Relaxed structures: amorphous Sn55Ga36Ge9 oxide

A learned potential made each cell by melting and quenching, and DFT then relaxed it at 0 K.

A cell of the glass, with its volume free (Ga12Ge3O62Sn19), relaxed in r2SCAN+rVV10:
96
Lattice="10.4746 0 0 0 10.4746 0 0 0 10.4746" pbc="T T T"
O 0.065 5.621 0.238
Sn 3.649 7.552 0.211
O 5.861 4.734 0.401
O 2.961 9.41 0.442
Ga 1.862 4.981 0.472
O 5.734 10.366 0.592
O 8.511 1.304 1.064
Ge 4.795 3.56 1.257
Ga 2.021 0.014 1.59
O 6.292 2.477 1.576
O 8.409 4.144 1.588
O 3.25 4.36 1.615
O 2.271 6.804 1.686
O 7.495 9.033 1.672
O 0.88 4.097 1.91
O 4.798 7.165 1.864
Sn 6.881 0.55 2.141
Ga 9.889 5.211 2.057
O 0.334 9.848 2.227
O 2.871 1.496 2.295
Ga 7.032 4.378 2.832
O 10.04 6.976 2.807
O 5.189 4.376 2.921
Sn 6.382 7.868 2.94
O 7.489 6.161 2.996
O 2.766 9.393 3.109
Sn 1.73 2.852 3.204
Sn 3.675 5.83 3.151
Sn 1.184 8.084 3.159
O 10.225 2.279 3.336
O 5.642 9.945 3.584
Sn 9.991 0.347 3.816
O 8.002 0.536 3.815
O 9.683 4.866 4.103
Sn 3.721 0.307 4.244
O 7.279 3.173 4.216
O 2.473 4.344 4.294
O 5.125 6.893 4.256
O 7.862 8.351 4.296
Ga 8.782 6.643 4.366
O 2.228 6.83 4.378
O 4.577 2.072 4.451
O 1.869 1.236 4.648
O 0.215 9.213 4.77
Sn 9.117 3.086 5.035
Ga 7.039 9.885 5.181
Sn 1.117 5.43 5.444
O 9.857 1.275 5.689
O 10.202 6.893 5.694
Sn 5.832 2.886 5.766
O 5.118 4.785 5.882
O 7.538 6.059 5.867
Ge 5.795 6.562 5.879
O 0.212 3.716 6.132
O 6.081 8.46 6.142
O 3.452 10.033 6.067
Ga 1.144 0.972 6.327
O 6.341 0.974 6.302
Sn 9.841 8.688 6.599
O 8.335 9.978 6.559
O 7.797 3.333 6.695
O 4.248 6.952 6.787
O 1.967 5.196 7.252
Sn 4.543 8.974 7.296
O 0.837 9.885 7.374
Ga 7.907 5.03 7.456
O 1.505 2.032 7.743
Ga 7.414 0.546 7.849
O 4.257 3.261 7.777
Sn 3.919 5.225 7.777
O 9.779 5.333 7.966
O 8.783 7.758 7.973
O 6.098 5.716 8.089
Sn 0.384 3.664 8.196
O 5.974 9.853 8.537
O 3.263 8.341 8.667
O 3.512 0.597 8.778
Ga 3.007 2.421 8.88
O 6.73 1.861 9.115
Sn 1.89 9.717 9.137
O 9.51 2.474 9.306
O 8.508 10.156 9.322
O 7.873 4.687 9.387
Sn 9.805 6.856 9.394
O 1.764 3.634 9.636
Ga 5.141 0.96 9.697
O 3.293 5.805 9.733
O 0.68 8.231 9.714
Ge 6.578 5.94 9.816
O 5.583 7.527 9.908
Sn 7.052 8.962 10.144
Ga 9.713 0.801 10.211
O 7.955 7.077 10.337
O 1.039 0.612 10.396
O 4.205 2.442 10.453
Sn 7.824 3.001 10.472

A cell of the glass, with its volume free (Ga12Ge3O62Sn19), relaxed in r2SCAN+rVV10:
96
Lattice="10.6431 0 0 0 10.6431 0 0 0 10.6431" pbc="T T T"
O 9.615 10.108 0.015
Sn 4.349 0.494 0.139
O 1.977 3.822 0.056
O 6.763 5.054 0.142
O 8.242 7.498 0.073
O 9.901 4.767 0.435
Ga 2.438 8.299 0.397
O 8.295 2.112 0.616
O 5.352 7.401 0.589
O 0.624 7.609 0.657
O 5.415 2.034 0.812
O 4.389 4.746 0.85
Sn 6.832 8.703 1.114
O 1.027 10.292 1.428
Sn 6.934 1.147 1.722
O 3.258 0.69 1.917
O 1.356 5.455 1.876
Sn 5.782 5.841 1.882
Sn 2.912 4.034 1.966
Ga 10.566 4.11 2.007
O 5.368 9.961 1.951
Ga 9.813 10.024 2
O 2.687 8.301 2.24
O 7.956 10.035 2.232
O 1.254 2.858 2.313
Ga 0.947 7.403 2.621
Ga 1.509 1.055 2.696
O 7.017 7.394 2.678
O 9.937 8.341 2.87
O 10.226 0.892 3.019
O 6.637 4.452 3.008
O 9.273 3.88 3.241
O 4.167 5.689 3.321
Sn 3.797 9.906 3.254
O 3.739 3.032 3.462
O 7.337 1.781 3.596
Ga 8.469 7.782 3.885
O 2.262 0.309 4.232
O 1.282 6.744 4.248
Ge 7.827 4.688 4.28
Sn 9.533 2.184 4.363
Ga 3.056 6.745 4.462
O 3.648 8.476 4.734
O 5.22 10.556 4.666
O 8.517 6.195 4.767
Sn 4.535 4.076 4.911
O 0.672 2.472 5.124
Ga 6.724 0.896 5.19
O 8.627 0.857 5.538
O 8.602 3.62 5.567
O 6.317 4.718 5.573
O 8.578 8.646 5.552
O 5.959 7.566 5.825
O 3.466 5.519 5.877
Sn 2.064 1.389 5.982
O 3.753 2.61 6.183
Sn 4.895 9.205 6.2
O 6.319 2.207 6.428
O 0.553 10.293 6.545
O 6.688 10.164 6.775
Sn 9.239 10.162 6.771
O 3.235 10.455 6.762
Sn 7.488 7.586 7.018
O 1.422 7.201 7.086
Sn 7.398 3.844 7.154
Sn 1.937 9.047 7.361
Ga 4.903 2.204 7.722
O 3.821 8.123 7.69
O 1.5 1.88 7.845
Sn 2.926 6.052 7.755
O 7.721 5.802 7.886
O 8.97 8.687 8.08
O 8.386 0.796 8.449
O 1.58 4.664 8.422
O 6.212 3.35 8.644
O 6.381 8.432 8.633
O 8.775 3.641 8.75
O 4.744 5.908 8.709
Ga 6.692 10.385 8.687
O 5.056 0.678 8.772
O 3.849 3.304 8.866
Ge 2.133 2.963 9.088
O 10.149 6.425 9.145
O 1.074 9.297 9.204
Ga 4.816 7.716 9.384
Ge 8.875 2.081 9.627
Ga 5.181 4.397 9.798
Sn 8.432 5.493 9.841
O 10.614 2.099 9.917
O 2.595 6.807 9.865
Sn 9.887 8.295 9.861
O 2.574 1.325 10.086
Sn 0.836 0.385 10.226
O 3.756 9.268 10.186
Sn 1.018 5.593 10.284
O 6.674 10.333 10.556

A cell of the glass, with its volume free (Ga14Ge3O67Sn20), relaxed in r2SCAN+rVV10:
104
Lattice="10.8589 0 0 0 10.8589 0 0 0 10.8589" pbc="T T T"
O 8.716 10.151 0.079
O 4.453 8.531 0.273
Ga 3.96 1.943 0.447
Sn 6.904 0.187 0.548
O 4.587 5.577 0.631
Ga 5.674 7.123 0.616
O 7.6 7.646 0.806
O 10.655 3.045 0.915
O 7.926 5.14 0.88
O 10.501 7.804 0.925
Sn 10.48 9.745 0.897
O 2.172 1.465 1.063
O 8.008 1.985 1.122
O 5.097 0.698 1.379
O 2.612 7.086 1.611
Ga 3.208 8.777 1.596
O 1.634 9.705 1.728
O 1.592 4.934 2.078
Ga 3.426 5.317 2.071
O 3.896 3.419 2.16
Sn 0.738 6.821 2.248
O 10.352 0.312 2.373
Sn 8.114 6.53 2.485
O 6.013 6.86 2.532
O 10.006 5.605 2.576
O 7.165 10.703 2.558
Sn 1.631 0.578 2.776
Sn 0.162 3.78 2.77
Sn 8.62 1.268 2.927
O 4.383 9.201 2.985
Ga 5.318 10.838 3.214
O 9.154 3.182 3.409
O 8.924 8.09 3.421
O 3.582 1.007 3.559
O 1.133 2.256 3.736
Ge 4.079 2.736 3.75
O 3.699 5.968 3.821
O 1.256 7.525 3.995
Sn 4.93 7.527 4.115
O 5.75 2.757 4.218
O 7.889 5.888 4.416
O 1.487 10.372 4.452
O 8.185 1.064 4.822
O 0.242 4.37 4.791
O 6.41 8.629 4.87
O 3.18 3.657 5.036
O 5.501 0.204 5.146
Sn 9.065 4.476 5.067
Sn 0.385 8.753 5.171
O 9.566 9.778 5.201
Sn 8.219 8.001 5.335
Ga 3.796 5.312 5.64
O 3.834 8.791 5.559
Ga 2.927 10.496 5.649
Sn 6.558 1.842 5.827
Sn 1.314 2.851 5.781
O 5.295 6.33 5.794
O 10.004 7.355 6.049
O 2.716 1.398 6.21
O 7.703 3.501 6.173
Ga 9.35 0.362 6.292
O 10.43 1.971 6.406
Ga 5.62 9.548 6.374
O 2.612 6.386 6.667
O 1.536 9.348 6.747
O 9.776 4.697 7.015
O 7.673 6.712 7.018
O 7.383 9.509 7.063
O 8.003 1.226 7.31
Ga 3.03 8.139 7.276
O 4.234 10.444 7.41
O 5.286 2.125 7.479
O 1.688 3.893 7.47
Sn 9.076 2.935 7.723
Ga 5.929 6.43 7.681
O 4.898 4.891 7.949
Sn 9.534 6.529 7.872
O 4.887 8.061 7.917
Ga 3.571 1.3 7.976
Ge 1.734 5.554 8.026
O 9.987 10.3 7.955
O 0.561 6.795 8.287
O 1.741 1.094 8.531
Ga 0.999 10.191 8.545
Sn 8.175 9.898 8.9
Ga 6.265 2.33 9.04
O 2.52 8.999 8.977
O 7.7 3.529 9.116
O 8.818 7.927 9.214
O 10.165 2.659 9.4
Sn 4.461 9.559 9.381
O 2.645 5.808 9.472
O 7.292 0.93 9.605
O 4.185 0.7 9.742
O 9.316 5.47 9.68
O 6.402 6.462 9.685
Sn 4.178 4.612 9.782
O 6.403 9.524 9.958
O 2.799 3.081 10.118
Sn 1.048 1.985 10.262
Ge 8.084 6.587 10.32
O 0.455 10.794 10.307
O 5.328 3.057 10.453
Sn 8.857 3.549 10.853

A cell of the glass, with its volume free (Ga12Ge4O64Sn19), relaxed in r2SCAN+rVV10:
99
Lattice="10.6239 0 0 0 10.6239 0 0 0 10.6239" pbc="T T T"
O 9.998 5.401 0.093
O 5.151 2.781 0.303
O 7.326 4.323 0.254
O 2.089 6.37 0.304
Sn 5.31 9.763 0.266
O 4.456 5.112 0.389
O 9.127 9.716 0.386
Ga 7.929 8.112 0.478
Ga 3.78 6.803 0.835
O 8.407 1.935 0.988
O 0.353 2.996 0.966
Ga 0.399 6.798 1.005
O 1.023 8.871 1.049
Sn 9.174 3.845 1.119
Ge 5.879 4.427 1.245
O 3.698 10.525 1.344
O 9.35 7.592 1.586
O 6.406 8.427 1.559
O 6.105 0.571 1.688
O 2.899 2.796 1.694
Sn 4.486 1.687 2.123
Ga 10.052 9.64 2.098
Ga 2.275 9.713 2.17
Ga 1.228 2.203 2.337
O 0.855 0.398 2.398
O 4.051 7.634 2.432
O 6.169 5.775 2.483
O 6.036 3.174 2.685
O 8.833 5.155 2.72
O 0.792 6.062 2.716
Sn 7.602 1.515 2.755
O 8.501 10.345 2.918
Ge 5.744 7.699 3.118
O 9.127 2.777 3.166
O 3.849 4.566 3.344
Ga 9.391 6.922 3.348
O 10.454 8.528 3.607
O 0.958 3.323 3.842
Sn 2.062 5.087 3.94
O 7.656 7.74 3.878
O 4.08 1.367 4.014
O 2.535 9.332 3.981
O 5.593 9.401 4.115
Ge 9.134 4.226 4.245
Sn 5.594 4.83 4.241
Sn 7.582 9.635 4.586
O 7.265 1.162 4.747
O 5.369 6.815 4.707
O 7.415 4.164 4.944
O 9.839 5.813 4.891
Sn 0.801 9.289 5.141
Sn 3.951 10.343 5.088
O 1.283 0.567 5.304
O 2.322 6.504 5.253
O 9.418 9.997 5.526
O 9.658 3.254 5.749
Sn 0.942 2.422 5.805
O 2.453 3.691 5.913
O 4.835 4.773 6.146
Sn 7.696 2.628 6.291
Sn 4.013 6.778 6.261
O 3.595 8.897 6.449
Ga 10.055 6.618 6.55
O 3.612 1.13 6.575
Ga 4.099 3.078 6.641
O 0.47 8.084 6.63
O 7.193 9.509 6.693
O 5.878 2.248 6.92
Ge 8.756 10.333 7.123
O 8.34 6.588 7.269
O 8.791 1.393 7.414
O 1.196 1.922 7.739
O 5.316 7.481 7.725
O 10.58 5.347 7.834
O 7.375 4.013 8.007
O 2.937 6.842 8.046
Sn 7.17 7.971 8.154
Sn 2.925 0.84 8.42
O 9.206 9.271 8.398
Ga 3.761 8.586 8.476
O 4.154 2.997 8.586
O 1.992 9.666 8.668
Sn 6.14 2.707 8.992
Sn 8.77 5.212 8.975
Sn 1.451 6.042 9.029
O 4.515 10.362 9.026
O 6.958 1.007 9.426
O 9.361 3.298 9.502
O 1.91 4.163 9.464
Sn 0.588 2.596 9.561
O 0.139 7.465 9.604
O 10.372 0.752 9.701
Sn 0.265 9.419 9.673
O 7.726 6.781 9.755
O 6.882 9.134 9.791
O 2.377 1.698 10.112
Ga 8.564 0.76 10.212
O 4.198 8.16 10.287
Ga 3.355 3.418 10.434

A cell of the glass, with its volume free (Ga14Ge3O67Sn20), relaxed in r2SCAN+rVV10:
104
Lattice="10.8929 0 0 0 10.8929 0 0 0 10.8929" pbc="T T T"
O 7.744 2.378 0.029
O 5.141 1.066 0.103
O 2.192 1.145 0.341
O 9.159 4.803 0.53
O 10.028 8.04 0.615
Ge 6.763 0.964 0.704
Sn 9.57 2.652 0.809
Ga 2.117 3.102 0.844
Ge 2.532 6.394 0.843
O 4.235 6.665 0.847
Sn 8.187 8.592 1.307
O 3.457 9.717 1.366
O 7.64 10.477 1.371
O 0.369 3.23 1.571
O 6.223 4.86 1.627
O 6.083 8.211 1.624
O 2.236 4.983 1.85
Sn 0.51 8.947 1.846
O 1.77 7.416 2.136
Ga 9.161 5.516 2.245
O 9.631 1.359 2.381
O 6.696 1.776 2.39
O 3.056 2.499 2.355
O 8.016 6.919 2.393
Sn 2.734 0.486 2.538
Ga 6.167 6.429 2.59
O 0.849 10.659 2.753
O 4.803 0.26 2.895
O 8.842 3.804 2.931
Sn 4.745 9.052 2.901
O 9.567 9.165 2.992
Sn 6.654 3.638 3.085
Ga 1.292 5.787 3.333
O 10.411 6.339 3.334
Ga 10.498 2.821 3.377
O 4.711 7.11 3.57
Ga 9.74 0.07 3.843
O 3.124 9.66 3.885
O 0.885 3.971 4.049
O 6.81 5.371 4.128
O 4.467 4.226 4.194
Sn 6.096 0.701 4.33
Sn 2.732 3.262 4.276
O 0.99 8.21 4.38
O 2.37 1.269 4.463
O 6.059 9.52 4.466
O 8.026 0.4 4.836
O 10.265 1.712 4.848
Sn 9.97 7.847 4.776
O 6.734 2.645 4.863
O 2.315 5.807 4.883
Ge 2.254 9.023 5.21
Sn 4.316 5.997 5.265
O 8.112 7.517 5.308
O 10.12 9.771 5.503
Sn 8.549 2.145 5.842
O 4.829 1.187 5.983
O 8.936 4.179 5.991
Sn 7.399 5.675 5.978
O 3.337 7.857 6.002
Ga 6.63 8.683 6.038
O 10.714 6.569 6.243
O 5.82 6.992 6.228
Ga 2.851 1.034 6.287
O 2.892 2.933 6.309
O 2.344 10.153 6.565
O 5.852 4.561 6.692
Ga 1.707 6.254 6.727
Ga 5.452 2.726 6.899
O 3.43 5.455 7.128
Ga 9.563 10.163 7.202
O 5.292 9.522 7.32
O 9.512 1.138 7.386
O 7.169 2.148 7.42
O 7.84 9.413 7.376
O 0.993 4.625 7.538
Sn 9.983 5.138 7.526
O 8.149 6.086 7.762
O 1.631 7.788 7.918
Sn 3.508 8.688 7.918
O 1.839 1.489 8.142
Sn 2.473 3.432 8.27
Ga 4.968 5.253 8.276
O 4.508 3.33 8.459
Ga 6.541 9.953 8.638
O 10.682 9.804 8.651
O 4.463 7.112 8.813
O 9.057 3.857 8.917
Sn 8.481 1.873 8.975
O 10.111 6.401 9.202
O 2.996 10.153 9.23
O 7.439 0.285 9.623
Sn 0.357 8.004 9.594
Sn 1.11 0.339 9.676
O 6.211 5.468 9.71
Sn 8.247 5.654 9.817
O 10.243 1.516 10.114
O 5.481 9.315 10.068
O 2.281 3.957 10.152
O 1.755 6.77 10.282
Sn 5.566 7.334 10.475
O 7.608 7.534 10.472
Ga 4.084 10.506 10.692
O 1.024 9.541 10.852
